Relaxed crystal structures

KCu2Sb4 (Fddd), relaxed in r2SCAN+rVV10:
{"group": "Fddd", "origin": 1, "cell": {"a": 6.321, "b": 11.287, "c": 22.425}, "sites": [["K", "8a", 0, 0, 0], ["Cu", "16g", 0, 0, 0.378], ["Sb", "32h", 0.4457, 0.1887, 0.0613]]}

KCu2Sb4 (C2/c), no spin, relaxed in r2SCAN+rVV10:
{"group": "C2/c", "cell": {"a": 11.235, "b": 6.316, "c": 12.755, "beta": 118.69}, "sites": [["K", "4e", 0, 0.9109, 0.25], ["Cu", "8f", 0.141, 0.645, 0.9968], ["Sb", "8f", 0.2426, 0.5509, 0.8636], ["Sb", "8f", 0.8789, 0.6628, 0.8817]]}

K4Cu3Sn20 (R3), relaxed in r2SCAN+rVV10:
{"group": "R3", "cell": {"a": 16.982, "c": 10.12}, "sites": [["K", "3a", 0, 0, 0.372], ["K", "9b", 0.117, 0.2457, 0.8726], ["Sn", "3a", 0, 0, 0.0049], ["Sn", "3a", 0, 0, 0.7229], ["Sn", "9b", 0.2526, 0.4849, 0.7704], ["Sn", "9b", 0.9147, 0.8141, 0.6363], ["Sn", "9b", 0.1986, 0.3714, 0.5398], ["Sn", "9b", 0.5522, 0.9257, 0.929], ["Sn", "9b", 0.3714, 0.9034, 0.9025], ["Cu", "9b", 0.0046, 0.7521, 0.5128], ["Sn", "9b", 0.7446, 0.7509, 0.5076]]}

K4Sn23 (I-43m), no spin, relaxed in r2SCAN+rVV10:
{"group": "I-43m", "cell": {"a": 12.301}, "sites": [["K", "8c", 0.1867, 0.1867, 0.1867], ["Sn", "2a", 0, 0, 0], ["Sn", "8c", 0.3656, 0.3656, 0.3656], ["Sn", "12d", 0.25, 0.5, 0], ["Sn", "24g", 0.4164, 0.4164, 0.1448]]}

K4Cu3Sn20 (R3), relaxed in PBEsol:
{"group": "R3", "cell": {"a": 16.961, "c": 10.137}, "sites": [["K", "3a", 0, 0, 0.372], ["K", "9b", 0.1144, 0.2453, 0.8707], ["Sn", "3a", 0, 0, 0.004], ["Sn", "3a", 0, 0, 0.7219], ["Sn", "9b", 0.2544, 0.4846, 0.77], ["Sn", "9b", 0.9138, 0.8135, 0.6348], ["Sn", "9b", 0.1988, 0.3715, 0.5383], ["Sn", "9b", 0.5538, 0.9292, 0.9286], ["Sn", "9b", 0.3712, 0.9024, 0.9009], ["Cu", "9b", 0.0056, 0.7549, 0.5111], ["Sn", "9b", 0.7436, 0.7498, 0.5054]]}

KCu3Te3 (Pm-3n), relaxed in r2SCAN+rVV10:
{"group": "Pm-3n", "cell": {"a": 7.206}, "sites": [["K", "2a", 0, 0, 0], ["Cu", "6c", 0.25, 0, 0.5], ["Te", "6d", 0.25, 0.5, 0]]}

K2Cu7Te6 (R32), relaxed in r2SCAN+rVV10:
{"group": "R32", "cell": {"a": 10.12, "c": 12.913}, "sites": [["K", "6c", 0, 0, 0.2797], ["Cu", "3a", 0, 0, 0], ["Cu", "9d", 0.7491, 0, 0], ["Cu", "9e", 0.2473, 0, 0.5], ["Te", "9d", 0.2588, 0, 0], ["Te", "9e", 0.7437, 0, 0.5]]}

K4Cu11Se13 (I-42m), relaxed in r2SCAN+rVV10:
{"group": "I-42m", "cell": {"a": 9.544, "c": 13.766}, "sites": [["K", "8i", 0.2497, 0.2497, 0.12], ["Se", "2a", 0, 0, 0], ["Cu", "2b", 0, 0, 0.5], ["Cu", "4e", 0, 0, 0.2723], ["Cu", "16j", 0.3737, 0.8802, 0.1262], ["Se", "8i", 0.1271, 0.1271, 0.8495], ["Se", "8i", 0.1306, 0.1306, 0.385], ["Se", "4c", 0, 0.5, 0], ["Se", "4d", 0, 0.5, 0.25]]}

K4Cu12Se11 (I-42m), relaxed in r2SCAN+rVV10:
{"group": "I-42m", "cell": {"a": 9.492, "c": 13.629}, "sites": [["K", "8i", 0.245, 0.245, 0.114], ["Se", "2b", 0, 0, 0.5], ["Se", "4e", 0, 0, 0.2151], ["Se", "16j", 0.3968, 0.8575, 0.1258], ["Cu", "8i", 0.1542, 0.1542, 0.8546], ["Cu", "8i", 0.103, 0.103, 0.3612], ["Cu", "4c", 0, 0.5, 0], ["Cu", "4d", 0, 0.5, 0.25]]}

KCu4Se4 (Fm-3), relaxed in r2SCAN+rVV10:
{"group": "Fm-3", "cell": {"a": 13.43}, "sites": [["K", "4b", 0.5, 0.5, 0.5], ["K", "8c", 0.25, 0.25, 0.25], ["Cu", "48h", 0, 0.2476, 0.1236], ["Se", "48h", 0, 0.126, 0.2517]]}
